Relaxed structures from a DFT study of these cases:
- Ta in place of one Si atom in the top plane of the Si-terminated hexagonal MoSi2(10-11) surface
- Ta in place of one Si atom 0.6 Å below the Si-terminated hexagonal MoSi2(10-11) surface
- Ta in place of one Si atom 2.7 Å below the Si-terminated hexagonal MoSi2(10-11) surface
- Ta in place of one Si atom 4.5 Å below the Si-terminated hexagonal MoSi2(10-11) surface

They can include metastable forms, forms that only their symmetry keeps from distorting, and reference structures, such as a clean host or a free molecule. Many lattices were held, and may come from another functional. Learned potentials proposed many of the starting structures, and made any amorphous part.

A slab (18 Mo, 39 Si and 1 Ta atoms), relaxed in rev-vdW-DF2 with the first 18 atoms held:
58
Lattice="8.0505 0 0 -2.6412 8.8361 0 0 0 23.8" pbc="T T F"
Si 4.406 2.539 5.5
Si 6.859 3.272 5.518
Si 3.085 6.957 5.5
Si 5.538 7.69 5.518
Si 1.932 0.578 6.096
Si 0.611 4.996 6.096
Mo 4.406 0.114 6.648
Si 6.879 0.835 6.639
Mo 3.085 4.532 6.648
Si 5.559 5.253 6.639
Mo 0.622 2.592 7.217
Mo -0.699 7.01 7.217
Si 3.085 2.107 7.795
Mo 5.548 2.862 7.786
Si 1.764 6.525 7.795
Mo 4.228 7.28 7.786
Si 0.632 0.189 8.338
Si -0.689 4.607 8.338
Si 5.499 0.477 8.89
Si 1.749 4.177 8.874
Si 4.181 4.896 8.895
Si 0.428 8.592 8.871
Si 7.309 2.181 9.499
Si 5.991 6.602 9.501
Si 4.209 2.445 10.044
Si 2.888 6.863 10.047
Mo 1.734 1.725 10.072
Mo 0.409 6.136 10.069
Mo 5.985 4.206 10.618
Mo 4.66 8.625 10.609
Mo 4.186 0.036 11.175
Si 0.397 3.705 11.208
Mo 2.862 4.476 11.204
Si -0.918 8.128 11.21
Si 5.954 1.774 11.74
Si 4.654 6.197 11.75
Si 0.331 1.339 12.328
Si -0.973 5.772 12.315
Si 2.813 2.107 12.364
Si 1.533 6.513 12.382
Si 3.294 8.259 13.034
Si 4.599 3.824 13.058
Mo -0.985 3.317 13.412
Mo -2.306 7.74 13.378
Si 1.537 4.086 13.5
Si 0.166 8.475 13.502
Mo 4.583 1.371 14.027
Mo 3.372 5.812 14.136
Mo 1.447 1.661 14.523
Mo 0.139 6.072 14.517
Si 5.827 5.332 14.795
Si 7.065 0.974 14.943
Si 1.906 7.809 15.168
Si 3.221 3.363 15.288
Si -1.131 8.046 15.719
Si 5.734 2.871 15.813
Ta 0.203 3.628 15.76
Si 4.555 7.538 15.761

A slab (18 Mo, 39 Si and 1 Ta atoms), relaxed in rev-vdW-DF2 with the first 18 atoms held:
58
Lattice="8.0505 0 0 -2.6412 8.8361 0 0 0 23.8" pbc="T T F"
Si 4.406 2.539 5.5
Si 6.859 3.272 5.518
Si 3.085 6.957 5.5
Si 5.538 7.69 5.518
Si 1.932 0.578 6.096
Si 0.611 4.996 6.096
Mo 4.406 0.114 6.648
Si 6.879 0.835 6.639
Mo 3.085 4.532 6.648
Si 5.559 5.253 6.639
Mo 0.622 2.592 7.217
Mo -0.699 7.01 7.217
Si 3.085 2.107 7.795
Mo 5.548 2.862 7.786
Si 1.764 6.525 7.795
Mo 4.228 7.28 7.786
Si 0.632 0.189 8.338
Si -0.689 4.607 8.338
Si 5.498 0.481 8.895
Si 1.749 4.171 8.872
Si 4.18 4.898 8.895
Si 0.427 8.593 8.875
Si 7.31 2.184 9.502
Si 5.991 6.602 9.501
Si 4.21 2.443 10.046
Si 2.884 6.86 10.049
Mo 1.729 1.719 10.069
Mo 0.412 6.134 10.075
Mo 5.985 4.211 10.607
Mo 4.657 8.628 10.607
Mo 4.183 0.053 11.188
Si 0.398 3.71 11.223
Mo 2.862 4.458 11.189
Si -0.919 8.122 11.217
Si 5.965 1.792 11.747
Si 4.644 6.194 11.739
Si 0.343 1.341 12.332
Si -0.984 5.76 12.344
Si 2.812 2.096 12.383
Si 1.459 6.523 12.387
Si 3.276 8.261 13.023
Si 4.586 3.805 13.053
Mo -0.979 3.323 13.4
Mo 5.735 7.739 13.368
Si 1.515 4.049 13.542
Si 0.164 8.489 13.542
Mo 3.298 5.812 14
Mo 4.613 1.418 14.1
Mo 1.465 1.661 14.535
Mo 0.099 6.063 14.561
Si 7.117 0.929 14.784
Si 5.726 5.296 14.832
Si 1.933 7.79 15.178
Ta 3.297 3.453 15.476
Si 4.479 7.438 15.731
Si -1.207 8.041 15.74
Si 5.896 3.002 15.835
Si 0.228 3.632 15.753

A slab (18 Mo, 39 Si and 1 Ta atoms), relaxed in rev-vdW-DF2 with the first 18 atoms held:
58
Lattice="8.0505 0 0 -2.6412 8.8361 0 0 0 23.8" pbc="T T F"
Si 4.406 2.539 5.5
Si 6.859 3.272 5.518
Si 3.085 6.957 5.5
Si 5.538 7.69 5.518
Si 1.932 0.578 6.096
Si 0.611 4.996 6.096
Mo 4.406 0.114 6.648
Si 6.879 0.835 6.639
Mo 3.085 4.532 6.648
Si 5.559 5.253 6.639
Mo 0.622 2.592 7.217
Mo -0.699 7.01 7.217
Si 3.085 2.107 7.795
Mo 5.548 2.862 7.786
Si 1.764 6.525 7.795
Mo 4.228 7.28 7.786
Si 0.632 0.189 8.338
Si -0.689 4.607 8.338
Si 5.493 0.474 8.887
Si 1.748 4.173 8.875
Si 4.181 4.898 8.896
Si 0.418 8.6 8.853
Si 7.309 2.183 9.504
Si 5.992 6.602 9.509
Si 4.199 2.445 10.039
Mo 1.722 1.72 10.07
Mo 0.414 6.131 10.073
Si 2.884 6.859 10.073
Mo 5.983 4.207 10.629
Mo 4.663 8.62 10.623
Mo 4.134 0.06 11.14
Si 0.407 3.687 11.226
Mo 2.872 4.444 11.188
Si -0.903 8.121 11.229
Si 5.965 1.799 11.726
Si 4.658 6.214 11.777
Si -0.942 5.756 12.345
Si 0.357 1.311 12.38
Si 2.83 2.093 12.386
Si 1.49 6.476 12.384
Si 4.634 3.836 13.026
Ta 3.345 8.29 13.054
Mo -0.96 3.305 13.412
Mo -2.156 7.742 13.431
Si 1.507 4.045 13.535
Si 0.29 8.477 13.549
Mo 3.314 5.77 14.073
Mo 4.661 1.439 14.172
Mo 1.517 1.648 14.567
Mo 0.151 6.053 14.575
Si 5.817 5.328 14.835
Si 7.185 1.032 14.938
Si 3.26 3.389 15.202
Si 1.904 7.757 15.326
Si 4.47 7.486 15.689
Si 5.905 3.109 15.825
Si 0.213 3.622 15.778
Si -1.131 8.071 15.784

A slab (18 Mo, 39 Si and 1 Ta atoms), relaxed in rev-vdW-DF2 with the first 18 atoms held:
58
Lattice="8.0505 0 0 -2.6412 8.8361 0 0 0 23.8" pbc="T T F"
Si 4.406 2.539 5.5
Si 6.859 3.272 5.518
Si 3.085 6.957 5.5
Si 5.538 7.69 5.518
Si 1.932 0.578 6.096
Si 0.611 4.996 6.096
Mo 4.406 0.114 6.648
Si 6.879 0.835 6.639
Mo 3.085 4.532 6.648
Si 5.559 5.253 6.639
Mo 0.622 2.592 7.217
Mo -0.699 7.01 7.217
Si 3.085 2.107 7.795
Mo 5.548 2.862 7.786
Si 1.764 6.525 7.795
Mo 4.228 7.28 7.786
Si 0.632 0.189 8.338
Si -0.689 4.607 8.338
Si 5.502 0.474 8.901
Si 1.774 4.171 8.886
Si 4.175 4.916 8.888
Si 0.44 8.589 8.875
Si 7.304 2.157 9.472
Si 5.988 6.616 9.497
Mo 1.748 1.703 10.068
Si 4.226 2.424 10.063
Mo 0.424 6.164 10.073
Si 2.914 6.877 10.057
Mo 5.932 4.219 10.575
Mo 4.669 8.629 10.629
Mo 4.2 0.047 11.21
Ta 0.435 3.771 11.234
Mo 2.968 4.504 11.236
Si -0.896 8.124 11.232
Si 6.003 1.789 11.759
Si 4.689 6.227 11.751
Si 0.366 1.308 12.387
Si 2.815 2.11 12.42
Si -0.971 5.768 12.37
Si 1.53 6.477 12.42
Si 3.308 8.244 13.047
Si 4.624 3.825 13.069
Mo -2.28 7.737 13.405
Mo -0.973 3.319 13.456
Si 0.197 8.472 13.554
Si 1.529 4.071 13.666
Mo 4.655 1.371 14.093
Mo 3.35 5.804 14.119
Mo 1.481 1.624 14.592
Mo 0.148 6.078 14.592
Si 7.123 0.92 14.832
Si 5.806 5.352 14.827
Si 3.3 3.342 15.227
Si 1.951 7.783 15.197
Si 5.866 3.06 15.785
Si 0.189 3.595 15.836
Si 4.556 7.495 15.784
Si -1.136 8.029 15.782
